Relaxed surfaces of Sr2La2MgSn3O12 (P1)

Miller indices refer to the conventional cell with roughly a = 5.7 Å, b = 5.7 Å, c = 8.1 Å, alpha = 89.8°, beta = 90.1°, gamma = 89.9°. A slab's termination, or an adsorbate's site, needn't be the most stable one. Unless it was free, the lattice is the bulk crystal's, which may come from another functional.

A (-112) slab (8 La, 4 Mg, 48 O, 12 Sn and 8 Sr atoms), relaxed in r2SCAN with the first 32 atoms held:
80
Lattice="8.0816 0 0 0.118 11.4227 0 0 0 26.6967" pbc="T T F"
O 4.289 5.867 11.428
O 4.31 11.121 11.784
Sn 2.18 0.151 11.895
Sn 6.239 0.163 11.886
O 0.182 0.699 11.925
La 0.447 3.206 11.886
Sr 4.33 3.171 11.86
Mg 2.263 5.879 11.875
Sn 6.27 5.862 11.898
La 0.137 8.517 11.921
Sr 4.117 8.588 11.894
O 0.192 5.894 12.252
O 1.924 9.888 13.023
O 2.464 4.233 13.132
O 6.078 7.6 13.056
O 5.841 1.673 13.164
O 5.927 4.695 13.533
O 2.48 1.261 13.603
O 2.685 7.144 13.558
O 6.59 10.413 13.605
O 0.206 3.021 14.284
O 0.227 8.274 14.641
Sr 0.247 0.324 14.716
La 4.445 0.359 14.743
Mg 6.261 3.032 14.732
Sn 2.274 8.739 14.742
Sn 2.187 3.015 14.754
La 4.135 5.67 14.778
Sr 8.115 5.741 14.75
Sn 6.296 8.727 14.751
O 4.299 9.274 14.781
O 4.191 3.047 15.109
O 2.457 1.193 7.999
O 2.517 6.858 8.047
O 6.326 4.834 8.071
O 6.101 10.578 8.052
O 0.305 8.719 8.694
Sr 0.147 11.417 8.837
Sr 0.273 6.034 8.853
O 0.138 2.569 8.982
La 4.358 5.943 9.033
La 4.362 11.342 9.012
Sn 2.225 2.789 9.08
Sn 6.288 3.156 9.104
O 4.223 3.397 9.099
Sn 2.233 8.544 9.111
Mg 6.386 8.915 9.131
O 4.251 8.75 9.268
O 5.934 1.375 10.109
O 1.881 4.521 10.075
O 2.101 10.415 10.137
O 6.499 7.085 10.203
O 1.977 7.534 10.814
O 6.748 9.979 10.783
O 2.411 1.907 10.893
O 6.543 4.082 10.877
O 2.018 4.774 15.804
O 5.974 6.997 15.767
O 6.409 1.404 15.865
O 1.902 10.283 15.905
O 1.906 1.834 16.451
O 2.542 7.51 16.514
O 6.524 9.921 16.5
O 6.655 4.361 16.668
O 4.22 0.17 17.328
O 4.26 5.524 17.532
Mg 2.258 11.403 17.483
Sn 6.234 0.347 17.551
Sn 2.204 5.738 17.554
Sn 6.285 6.132 17.581
Sr 4.276 8.948 17.64
Sr 4.158 2.97 17.666
O 0.303 6.403 17.659
La 0.463 8.929 17.74
La 0.126 2.839 17.756
O 0.114 0.202 17.896
O 1.96 4.079 18.603
O 6.178 7.739 18.645
O 2.231 9.726 18.615
O 6.184 2.008 18.664

A (11-2) slab (8 La, 4 Mg, 48 O, 12 Sn and 8 Sr atoms), relaxed in r2SCAN with the first 32 atoms held:
80
Lattice="8.0661 0 0 0.0832 11.4586 0 0 0 26.65" pbc="T T F"
O 4.184 0.188 11.401
Sr 4.083 2.869 11.814
O 4.185 6.385 11.788
Mg 2.164 0.206 11.887
Sn 6.169 0.185 11.861
La 8.047 2.89 11.88
O 0.187 5.389 11.902
Sn 2.18 5.92 11.869
Sn 6.228 5.934 11.88
Sr 4.359 8.919 11.873
La 0.334 9.061 11.954
O 0.114 0.167 12.241
O 6.6 7.653 13.019
O 5.962 1.799 13.084
O 2.583 4.354 13.124
O 2.394 9.905 13.055
O 2.494 1.409 13.545
O 5.832 10.404 13.526
O 5.946 4.84 13.564
O 1.96 7.065 13.574
O 0.193 3.05 14.254
O 0.195 9.247 14.641
Sr 0.285 0.322 14.726
Sn 2.178 3.046 14.714
Mg 6.24 3.067 14.74
Sr 0.092 5.73 14.667
La 4.056 5.752 14.732
Sn 2.237 8.796 14.733
Sn 6.255 8.781 14.722
La 4.326 0.464 14.807
O 4.263 8.25 14.755
O 4.189 3.028 15.094
O 2.028 1.275 8.003
O 5.955 4.869 8.014
O 2.375 6.919 8.004
O 5.929 10.726 8.115
O 0.162 8.777 8.633
Sr 0.157 6.043 8.832
Sr 0.096 11.416 8.765
La 4.053 0.061 8.961
O 0.169 3.506 9.023
Sn 2.117 8.602 9.038
O 4.223 2.638 9.09
Sn 2.117 2.87 9.13
Sn 6.183 3.243 9.095
La 4.284 6.126 9.066
Mg 6.255 9 9.108
O 4.17 8.697 9.24
O 2.51 4.711 10.089
O 6.344 7.045 10.145
O 2.013 10.354 10.079
O 6.598 1.516 10.159
O 1.763 7.537 10.756
O 6.54 9.953 10.82
O 1.895 1.968 10.881
O 5.985 4.17 10.867
O 6.354 1.333 15.773
O 2.021 4.71 15.823
O 2.6 10.519 15.768
O 6.651 7.201 15.874
O 1.797 1.746 16.502
O 1.996 7.664 16.45
O 6.017 9.993 16.511
O 6.451 4.322 16.56
O 4.265 5.987 17.299
Sn 6.264 0.383 17.499
O 4.164 0.557 17.544
Mg 2.214 5.722 17.516
Sn 6.299 6.098 17.535
O 0.203 11.155 17.524
Sn 2.264 11.444 17.522
Sr 4.173 8.622 17.582
Sr 4.309 3.153 17.666
La 0.184 8.665 17.659
La 0.337 3.329 17.825
O 0.219 5.919 17.921
O 6.515 1.952 18.642
O 2.243 4.003 18.567
O 6.28 7.781 18.605
O 2.269 9.8 18.591

A (100) slab (4 La, 2 Mg, 24 O, 6 Sn and 4 Sr atoms), relaxed in r2SCAN with the first 16 atoms held:
40
Lattice="5.679 0 0 -0.0249 8.0905 0 0 0 26.6473" pbc="T T F"
La 2.933 0.013 11.675
O 5.325 3.983 11.716
Mg 0.05 1.913 11.902
Sn 0.041 5.954 11.89
Sr 2.854 3.842 12.037
O 0.534 7.92 11.986
O 4.057 1.579 13.088
O 4.033 6.352 13.072
O 1.257 2.233 13.559
O 1.218 5.543 13.574
O 3.397 3.957 14.644
Sr -0.019 8.065 14.55
Sn 2.891 1.902 14.728
Sn 2.883 5.949 14.736
O 2.442 7.943 14.872
La 0.127 3.79 15.023
O 1.162 2.139 7.919
O 1.105 5.732 8.019
Sr 0.139 8.012 8.738
O 3.428 3.975 8.79
O 2.674 7.971 8.949
Sn 2.79 1.981 8.99
Sn 2.776 5.914 9.034
La 0.12 3.881 9.237
O 4.519 1.688 9.958
O 4.522 6.275 10.064
O 1.701 2.141 10.657
O 1.742 5.653 10.728
O 4.619 6.201 15.747
O 4.564 1.698 15.818
O 1.668 2.203 16.355
O 1.675 5.552 16.367
Mg 5.573 1.829 17.542
O 5.533 3.961 17.537
Sn 5.595 5.991 17.515
La 2.957 0.002 17.607
O 0.515 7.906 17.693
Sr 2.978 3.84 17.899
O 3.897 6.136 18.528
O 3.852 1.695 18.55

A (001) slab (4 La, 2 Mg, 24 O, 6 Sn and 4 Sr atoms), relaxed in r2SCAN with the first 15 atoms held:
40
Lattice="5.679 0 0 0.011 5.739 0 0 0 30.2562" pbc="T T F"
O 4.485 1.456 13.538
O 4.058 4.27 13.538
Sn 2.897 0.197 13.936
Sn 0.066 3.09 13.939
O 1.682 1.816 14.322
O 1.242 4.775 14.346
O 3.411 0.11 15.929
O 5.35 2.921 15.911
La 0.141 0.489 16.094
Sr 2.879 3.242 16.051
O 1.674 1.81 17.701
O 1.282 4.769 17.656
Sn 2.905 0.199 17.984
Mg 0.074 3.113 17.98
O 4.478 1.462 18.257
O 3.31 0.116 7.831
O 5.422 2.76 7.787
La 5.625 0.592 8.094
Sr 3.011 3.245 8.057
O 1.183 4.819 9.571
O 1.72 1.883 9.667
Sn 2.85 0.188 9.849
Mg 0.085 3.126 9.873
O 4.492 1.414 10.153
O 4.016 4.244 10.177
La 2.928 2.856 11.797
Sr 5.685 5.735 11.834
O 2.471 0.32 11.932
O 0.553 3.192 11.977
O 4.077 4.302 18.338
La 2.967 2.902 19.92
Sr 0.007 0.044 19.955
O 2.508 0.334 20.029
O 0.543 3.162 20.005
O 4.449 1.549 21.7
O 4.169 4.366 21.705
Sn 2.841 0.198 22.008
Sn 0.159 3.078 21.958
O 1.777 1.906 22.298
O 1.238 4.77 22.326

A (010) slab (4 La, 2 Mg, 24 O, 6 Sn and 4 Sr atoms), relaxed in r2SCAN with the first 16 atoms held:
40
Lattice="5.739 0 0 0.0222 8.0906 0 0 0 26.6004" pbc="T T F"
O 2.92 4.098 11.5
Sr 0.005 0.01 11.842
Sn 3.09 2.128 11.9
Mg 3.113 6.169 11.897
La 0.489 4.283 11.974
O 3.181 0.164 12.399
O 4.777 2.538 13.073
O 4.771 5.849 13.101
O 1.819 2.516 13.518
O 1.814 5.895 13.499
O 0.332 0.138 14.302
Sn 0.203 2.134 14.737
Sr 3.248 4.248 14.707
Sn 0.205 6.181 14.732
La 2.897 8.078 14.774
O 0.117 4.128 15.245
O 1.972 6.225 7.94
O 2.02 2.052 8.036
O 5.514 0.13 8.531
La 3.01 0.06 8.95
Sr 3.101 4.189 9.039
Sn 0.339 6.224 9.029
Sn 0.339 2.055 9.069
O 0.117 4.109 9.2
O 4.318 6.305 9.997
O 4.299 1.911 10.115
O 1.431 1.689 10.713
O 1.453 6.453 10.664
O 4.16 1.85 15.655
O 4.231 6.437 15.741
O 1.489 1.752 16.279
O 1.501 6.452 16.291
Sn 3.278 2.081 17.48
O 2.831 4.064 17.455
Mg 3.356 6.262 17.514
La 0.341 4.272 17.729
Sr 0.332 0.046 17.88
O 2.956 0.172 17.94
O 5.034 2.292 18.394
O 5.081 6.008 18.47

A (110) slab (6 La, 3 Mg, 36 O, 9 Sn and 6 Sr atoms), relaxed in r2SCAN with the first 26 atoms held:
60
Lattice="8.0661 0 0 -0.0017 8.0906 0 0 0 27.74" pbc="T T F"
La 3.969 8.07 11.734
O 1.875 1.727 11.839
O 1.884 6.446 11.818
O 6.515 2.535 11.861
Sr 4.274 4.241 11.941
O 6.483 5.846 11.87
La 0.249 4.285 12.099
O 4.178 1.735 13.512
O 2.309 4.107 13.474
O 4.182 6.508 13.53
O 6.574 0.139 13.649
Sn 2.152 2.137 13.881
Sn 6.17 2.134 13.863
Mg 2.162 6.178 13.887
Sn 6.167 6.181 13.854
O 0.11 2.521 14.135
O 0.112 5.9 14.111
O 5.748 4.128 14.16
O 1.87 0.173 14.303
Sr 4.083 0.027 15.713
La 8.045 8.086 15.775
O 5.95 1.744 15.879
O 2.524 2.552 15.901
O 2.492 5.862 15.911
O 5.96 6.463 15.859
Sr 0.284 4.257 15.982
O 2.248 5.645 7.824
O 2.329 2.592 7.886
Sr 0.358 4.071 8.036
La 3.915 4.153 8.125
O 6.143 3.566 8.586
O 0.082 1.942 9.627
O -0.001 5.995 9.64
O 2.473 0.055 9.792
Sn 2.114 2.027 9.798
Sn 2.048 6.173 9.752
Sn 6.172 2.049 9.892
O 4.222 5.794 9.952
Mg 6.171 6.3 9.979
O 4.174 2.401 10.157
O 1.933 4.079 10.243
O 5.931 0.127 10.277
Sr 0.089 0.013 11.648
La 4.17 4.283 16.109
O 2.293 0.173 17.521
O 0.12 1.857 17.554
O 6.27 4.138 17.559
O 0.084 6.558 17.7
Mg 6.211 6.067 17.766
Sn 2.142 2.225 17.94
Sn 6.198 2.202 17.854
O 1.975 4.203 17.953
Sn 2.174 6.189 17.968
O 4.201 2.204 18.05
O 4.292 6.396 18.097
O 6.154 0.647 19.121
La 3.873 0.161 19.65
Sr 0.337 0.117 19.674
O 2.119 1.656 19.866
O 2.157 6.712 19.91
